Relaxed structures from a DFT study of SiH adsorbed on Si-terminated NbSi2(10-12)

They can include metastable forms and reference structures, such as a clean host or a free molecule. Learned potentials proposed many of the starting structures, and made any amorphous part.

A slab (HNb27Si61), relaxed in rev-vdW-DF2 with the first 45 atoms held:
89
Lattice="14.3393 0 0 -4.658 10.7008 0 0 0 22.5" pbc="T T F"
Si 10.837 1.617 6
Si 6.56 2.243 6.037
Si -0.275 5.184 6
Si 9.787 5.81 6.037
Si 2.952 8.751 6
Si -1.325 9.377 6.037
Si 13.782 0.504 6.487
Si 2.67 4.071 6.487
Si 5.897 7.638 6.487
Nb 8.364 0.541 6.881
Si 4.105 1.081 6.863
Nb 11.592 4.108 6.881
Si 7.332 4.648 6.863
Nb 0.479 7.674 6.881
Si 10.559 8.215 6.863
Nb 0.284 2.986 7.313
Nb 3.511 6.553 7.313
Nb 6.738 10.12 7.313
Nb 1.702 0.082 7.744
Nb 4.929 3.648 7.744
Nb 8.156 7.215 7.744
Si 9.119 3.031 7.763
Si -1.993 6.598 7.763
Si 1.234 10.165 7.763
Si 12.238 1.901 8.138
Si 1.126 5.468 8.138
Si 4.353 9.035 8.138
Si 6.803 2.023 8.588
Si 2.526 2.649 8.626
Si 10.03 5.59 8.588
Si 5.753 6.216 8.626
Si -1.082 9.157 8.588
Si 8.981 9.783 8.626
Si 9.748 0.911 9.076
Si -1.364 4.478 9.076
Si 1.863 8.045 9.076
Nb 4.331 0.947 9.47
Si 0.071 1.487 9.451
Nb 7.558 4.514 9.47
Si 3.298 5.054 9.451
Nb 10.785 8.081 9.47
Si 6.525 8.621 9.451
Nb 10.589 3.393 9.901
Nb -0.523 6.96 9.901
Nb 2.704 10.526 9.901
Nb 12.016 0.487 10.35
Si 5.084 3.427 10.32
Nb 0.894 4.055 10.309
Si 8.307 6.998 10.324
Nb 4.11 7.625 10.301
Si -2.78 10.571 10.315
Si 8.223 2.305 10.716
Si 11.464 5.864 10.702
Si 0.335 9.438 10.712
Si 12.822 3.068 11.183
Si 5.959 6.006 11.249
Si 1.72 6.629 11.175
Si 9.24 9.576 11.166
Si 4.95 10.211 11.186
Si 2.738 2.434 11.254
Si 5.708 1.333 11.708
Si 8.936 4.894 11.703
Si -2.178 8.441 11.721
Nb 0.321 1.418 12.024
Nb 3.534 4.949 12.041
Nb 6.781 8.522 12.05
Si 10.44 1.907 12.239
Si -0.649 5.478 12.215
Si 2.58 9.036 12.205
Nb 3.361 0.199 12.416
Nb 6.569 3.774 12.406
Nb 9.783 7.355 12.409
Nb 7.964 0.882 12.867
Si 1.143 3.824 12.945
Nb 11.187 4.463 12.864
Si 4.4 7.351 12.935
Nb 0.071 8.023 12.867
Si 12.324 0.354 12.982
Si 4.186 2.626 13.222
Si 7.42 6.165 13.232
Si -3.69 9.821 13.202
Si 12.899 2.719 13.608
Si 8.909 3.302 13.608
Si 1.704 6.186 13.576
Si -2.195 6.847 13.608
Si 4.905 9.71 13.583
Si 1.032 10.423 13.592
Si 8.5 9.056 14.056
H 8.195 9.035 15.525

A slab (HNb27Si61), relaxed in rev-vdW-DF2 with the first 45 atoms held:
89
Lattice="14.3393 0 0 -4.658 10.7008 0 0 0 22.5" pbc="T T F"
Si 10.837 1.617 6
Si 6.56 2.243 6.037
Si -0.275 5.184 6
Si 9.787 5.81 6.037
Si 2.952 8.751 6
Si -1.325 9.377 6.037
Si 13.782 0.504 6.487
Si 2.67 4.071 6.487
Si 5.897 7.638 6.487
Nb 8.364 0.541 6.881
Si 4.105 1.081 6.863
Nb 11.592 4.108 6.881
Si 7.332 4.648 6.863
Nb 0.479 7.674 6.881
Si 10.559 8.215 6.863
Nb 0.284 2.986 7.313
Nb 3.511 6.553 7.313
Nb 6.738 10.12 7.313
Nb 1.702 0.082 7.744
Nb 4.929 3.648 7.744
Nb 8.156 7.215 7.744
Si 9.119 3.031 7.763
Si -1.993 6.598 7.763
Si 1.234 10.165 7.763
Si 12.238 1.901 8.138
Si 1.126 5.468 8.138
Si 4.353 9.035 8.138
Si 6.803 2.023 8.588
Si 2.526 2.649 8.626
Si 10.03 5.59 8.588
Si 5.753 6.216 8.626
Si -1.082 9.157 8.588
Si 8.981 9.783 8.626
Si 9.748 0.911 9.076
Si -1.364 4.478 9.076
Si 1.863 8.045 9.076
Nb 4.331 0.947 9.47
Si 0.071 1.487 9.451
Nb 7.558 4.514 9.47
Si 3.298 5.054 9.451
Nb 10.785 8.081 9.47
Si 6.525 8.621 9.451
Nb 10.589 3.393 9.901
Nb -0.523 6.96 9.901
Nb 2.704 10.526 9.901
Nb 12.002 0.493 10.303
Si 5.092 3.44 10.316
Si 8.316 6.99 10.317
Nb 4.124 7.633 10.308
Si -2.796 10.56 10.322
Nb 0.897 4.057 10.364
Si 8.221 2.304 10.705
Si 11.449 5.866 10.712
Si 0.34 9.431 10.713
Si 12.812 3.06 11.175
Si 5.976 5.995 11.235
Si 1.706 6.59 11.239
Si 9.166 9.541 11.236
Si 4.952 10.19 11.155
Si 2.723 2.442 11.291
Si 5.706 1.31 11.696
Si 8.932 4.899 11.71
Si -2.173 8.459 11.717
Nb 0.264 1.341 12.005
Nb 3.593 4.982 12.01
Nb 6.75 8.508 12.05
Si 10.434 1.907 12.192
Si -0.694 5.516 12.219
Si 2.56 9.09 12.179
Nb 3.35 0.2 12.412
Nb 6.596 3.76 12.401
Nb 9.809 7.332 12.408
Si 12.246 0.244 12.933
Nb 7.954 0.907 12.861
Nb 11.182 4.451 12.862
Si 4.367 7.523 12.925
Nb 0.098 8.039 12.876
Si 0.726 3.704 13.056
Si 7.413 6.189 13.218
Si -3.705 9.765 13.195
Si 4.182 2.707 13.259
Si 12.78 2.571 13.591
Si 8.913 3.312 13.608
Si -2.2 6.889 13.631
Si 5.061 9.921 13.574
Si 1.028 10.449 13.622
Si 2.19 6.614 13.689
Si 2.541 4.279 14.34
H 2.632 4.155 15.823

A slab (HNb27Si61), relaxed in rev-vdW-DF2 with the first 45 atoms held:
89
Lattice="14.3393 0 0 -4.658 10.7008 0 0 0 22.5" pbc="T T F"
Si 10.837 1.617 6
Si 6.56 2.243 6.037
Si -0.275 5.184 6
Si 9.787 5.81 6.037
Si 2.952 8.751 6
Si -1.325 9.377 6.037
Si 13.782 0.504 6.487
Si 2.67 4.071 6.487
Si 5.897 7.638 6.487
Nb 8.364 0.541 6.881
Si 4.105 1.081 6.863
Nb 11.592 4.108 6.881
Si 7.332 4.648 6.863
Nb 0.479 7.674 6.881
Si 10.559 8.215 6.863
Nb 0.284 2.986 7.313
Nb 3.511 6.553 7.313
Nb 6.738 10.12 7.313
Nb 1.702 0.082 7.744
Nb 4.929 3.648 7.744
Nb 8.156 7.215 7.744
Si 9.119 3.031 7.763
Si -1.993 6.598 7.763
Si 1.234 10.165 7.763
Si 12.238 1.901 8.138
Si 1.126 5.468 8.138
Si 4.353 9.035 8.138
Si 6.803 2.023 8.588
Si 2.526 2.649 8.626
Si 10.03 5.59 8.588
Si 5.753 6.216 8.626
Si -1.082 9.157 8.588
Si 8.981 9.783 8.626
Si 9.748 0.911 9.076
Si -1.364 4.478 9.076
Si 1.863 8.045 9.076
Nb 4.331 0.947 9.47
Si 0.071 1.487 9.451
Nb 7.558 4.514 9.47
Si 3.298 5.054 9.451
Nb 10.785 8.081 9.47
Si 6.525 8.621 9.451
Nb 10.589 3.393 9.901
Nb -0.523 6.96 9.901
Nb 2.704 10.526 9.901
Nb 11.995 0.491 10.302
Si 5.105 3.437 10.315
Nb 0.903 4.054 10.349
Si 8.311 6.994 10.32
Nb 4.121 7.622 10.308
Si -2.806 10.565 10.325
Si 8.22 2.304 10.713
Si 11.45 5.872 10.716
Si 0.352 9.431 10.703
Si 2.784 2.442 11.166
Si 12.834 3.08 11.188
Si 1.71 6.635 11.183
Si 9.186 9.573 11.249
Si 4.948 10.196 11.175
Si 5.966 6.001 11.252
Si 5.707 1.308 11.721
Si 8.935 4.899 11.709
Si -2.175 8.46 11.702
Nb 0.325 1.388 12.048
Nb 3.55 4.987 12.024
Nb 6.762 8.516 12.041
Si 10.466 1.903 12.205
Si -0.672 5.473 12.242
Si 2.579 9.046 12.215
Nb 3.33 0.222 12.409
Nb 6.588 3.767 12.416
Nb 9.797 7.341 12.406
Si 12.283 0.217 12.935
Nb 7.957 0.889 12.867
Nb 11.192 4.449 12.869
Si 4.37 7.394 12.943
Nb 0.076 8.031 12.865
Si 1.219 3.926 12.98
Si 4.192 2.688 13.201
Si 7.412 6.193 13.222
Si -3.69 9.731 13.232
Si 12.788 2.574 13.584
Si 8.917 3.289 13.593
Si 1.794 6.293 13.607
Si -2.202 6.87 13.608
Si 4.934 9.756 13.576
Si 1.032 10.415 13.609
Si 2.038 1.922 14.055
H 1.735 1.902 15.523

A slab (HNb27Si61), relaxed in rev-vdW-DF2 with the first 45 atoms held:
89
Lattice="14.3393 0 0 -4.658 10.7008 0 0 0 22.5" pbc="T T F"
Si 10.837 1.617 6
Si 6.56 2.243 6.037
Si -0.275 5.184 6
Si 9.787 5.81 6.037
Si 2.952 8.751 6
Si -1.325 9.377 6.037
Si 13.782 0.504 6.487
Si 2.67 4.071 6.487
Si 5.897 7.638 6.487
Nb 8.364 0.541 6.881
Si 4.105 1.081 6.863
Nb 11.592 4.108 6.881
Si 7.332 4.648 6.863
Nb 0.479 7.674 6.881
Si 10.559 8.215 6.863
Nb 0.284 2.986 7.313
Nb 3.511 6.553 7.313
Nb 6.738 10.12 7.313
Nb 1.702 0.082 7.744
Nb 4.929 3.648 7.744
Nb 8.156 7.215 7.744
Si 9.119 3.031 7.763
Si -1.993 6.598 7.763
Si 1.234 10.165 7.763
Si 12.238 1.901 8.138
Si 1.126 5.468 8.138
Si 4.353 9.035 8.138
Si 6.803 2.023 8.588
Si 2.526 2.649 8.626
Si 10.03 5.59 8.588
Si 5.753 6.216 8.626
Si -1.082 9.157 8.588
Si 8.981 9.783 8.626
Si 9.748 0.911 9.076
Si -1.364 4.478 9.076
Si 1.863 8.045 9.076
Nb 4.331 0.947 9.47
Si 0.071 1.487 9.451
Nb 7.558 4.514 9.47
Si 3.298 5.054 9.451
Nb 10.785 8.081 9.47
Si 6.525 8.621 9.451
Nb 10.589 3.393 9.901
Nb -0.523 6.96 9.901
Nb 2.704 10.526 9.901
Nb 12.004 0.486 10.302
Si 5.08 3.425 10.325
Nb 0.895 4.061 10.31
Si 8.303 6.997 10.322
Nb 4.117 7.635 10.309
Si -2.793 10.557 10.321
Si 8.218 2.293 10.71
Si 11.448 5.869 10.714
Si 0.332 9.44 10.713
Si 12.849 3.035 11.146
Si 5.944 5.999 11.239
Si 1.721 6.634 11.177
Si 4.946 10.198 11.182
Si 2.726 2.43 11.251
Si 9.175 9.572 11.255
Si 8.948 4.883 11.627
Si 5.712 1.334 11.712
Si -2.179 8.447 11.716
Nb 0.315 1.375 12.044
Nb 3.535 4.953 12.039
Nb 6.761 8.514 12.03
Si 10.486 1.902 12.229
Si -0.656 5.462 12.2
Si 2.569 9.038 12.218
Nb 3.363 0.202 12.406
Nb 6.586 3.791 12.41
Nb 9.805 7.321 12.43
Si 12.277 0.218 12.946
Nb 7.967 0.89 12.875
Si 1.149 3.822 12.943
Nb 11.201 4.458 12.859
Si 4.358 7.369 12.95
Nb 0.081 8.022 12.87
Si 4.19 2.643 13.206
Si 7.502 6.258 13.224
Si -3.674 9.771 13.201
Si 12.871 2.649 13.553
Si 8.881 3.309 13.572
Si 1.715 6.191 13.58
Si 4.922 9.736 13.583
Si 1.042 10.435 13.613
Si -2.17 6.857 13.65
Si 9.479 5.592 14.509
H 9.495 5.795 15.995
